Relaxed surfaces of Ba3V2O8 (R-3m)

Miller indices refer to the conventional cell with roughly a = 5.8 Å, c = 21.3 Å. A slab's termination, or an adsorbate's site, needn't be the most stable one. Unless it was free, the lattice is the bulk crystal's, which may come from another functional.

A (0001) slab (6 Ba, 16 O and 4 V atoms), relaxed in r2SCAN:
26
Lattice="5.7897 0 0 -2.8949 5.014 0 0 0 28.3884" pbc="T T F"
Ba 5.786 0 8.057
O 2.978 0.075 8.453
O 1.446 2.384 8.528
O 4.218 2.558 8.495
V 2.89 1.661 9.084
O 2.904 4.961 10.511
Ba -0.02 3.382 10.595
O 2.92 1.596 10.794
V 2.892 5.008 12.226
O -0.005 1.61 12.782
O -1.505 4.211 12.814
O 1.501 4.205 12.808
Ba 2.891 1.67 13.376
Ba -0.001 3.344 15.038
O 1.395 0.807 15.609
O 4.398 0.81 15.6
O 2.894 3.404 15.624
V 0 0.006 16.187
O -0.033 3.393 17.615
Ba 2.917 1.647 17.814
O -0.016 0.038 17.898
V 0.001 3.352 19.323
O -1.296 2.414 19.923
O 1.468 2.683 19.882
O -0.141 4.939 19.94
Ba 2.896 5.011 20.359

A (0001) slab with H2O added as an adsorbate (6 Ba, 2 H, 17 O and 4 V atoms), relaxed in r2SCAN with the first 8 atoms held:
29
Lattice="5.7897 0 0 -2.8949 5.014 0 0 0 28.3884" pbc="T T F"
Ba -0.001 0.015 6.796
O 3.012 0.09 7.17
O 4.173 2.61 7.195
O 1.41 2.342 7.334
V 2.897 1.663 7.824
Ba -0.079 3.411 9.34
O -2.82 4.93 9.258
O 3.021 1.568 9.528
V 2.893 5.009 10.966
O -0.006 1.619 11.502
O 1.492 4.209 11.533
O -1.514 4.216 11.583
Ba 2.891 1.675 12.112
Ba -0.001 3.342 13.764
O 1.382 0.814 14.331
O 4.391 0.804 14.326
O 2.889 3.4 14.386
V 5.784 0.01 14.928
O -0.052 3.509 16.347
Ba 2.889 1.598 16.526
O -0.012 0.088 16.634
V -0.01 3.376 18.045
O -1.342 2.438 18.622
O 1.423 2.626 18.563
O -0.076 4.932 18.73
Ba 5.737 0.047 19.165
H 3.797 2.588 20.087
O 3.415 2.907 20.956
H 2.633 2.363 21.081

A (0001) slab with H2O added as an adsorbate (6 Ba, 2 H, 17 O and 4 V atoms), relaxed in r2SCAN with the first 8 atoms held:
29
Lattice="5.7897 0 0 -2.8949 5.014 0 0 0 28.3884" pbc="T T F"
Ba -0.001 0.015 6.796
O 3.012 0.09 7.17
O 4.173 2.61 7.195
O 1.41 2.342 7.334
V 2.897 1.663 7.824
Ba -0.079 3.411 9.34
O -2.82 4.93 9.258
O 3.021 1.568 9.528
V 2.896 5.009 10.966
O -0.004 1.618 11.503
O 1.496 4.209 11.538
O -1.509 4.216 11.578
Ba 2.899 1.674 12.113
Ba 0.004 3.34 13.765
O 1.384 0.806 14.299
O 4.394 0.811 14.376
O 2.898 3.4 14.371
V 0.009 0.004 14.931
O 0.157 3.463 16.345
Ba 2.805 1.624 16.521
O 0.11 0.054 16.636
V 0.016 3.374 18.04
O -1.372 2.486 18.523
O 1.361 2.541 18.685
O -0.046 4.94 18.698
Ba -0.018 0.103 19.174
H 3.728 2.571 20.093
H 2.281 2.516 20.408
O 3.108 2.82 20.819

A (0001) slab (6 Ba, 16 O and 4 V atoms), relaxed in r2SCAN with the first 8 atoms held:
26
Lattice="5.7897 0 0 -2.8949 5.014 0 0 0 28.3884" pbc="T T F"
Ba -0.001 0.015 6.796
O 3.012 0.09 7.17
O 4.173 2.61 7.195
O 1.41 2.342 7.334
V 2.897 1.663 7.824
Ba -0.079 3.411 9.34
O -2.82 4.93 9.258
O 3.021 1.568 9.528
V 2.893 5.009 10.966
O -0.005 1.618 11.503
O 1.493 4.206 11.531
O -1.513 4.219 11.585
Ba 2.885 1.676 12.109
Ba -0.001 3.342 13.773
O 1.39 0.812 14.349
O 4.397 0.8 14.3
O 2.89 3.401 14.38
V 5.781 0.009 14.917
O -0.123 3.452 16.354
Ba 2.955 1.611 16.546
O 5.714 0.088 16.627
V -0.012 3.357 18.058
O 1.47 2.673 18.556
O -1.296 2.415 18.679
O -0.125 4.931 18.71
Ba 2.884 5.007 19.086
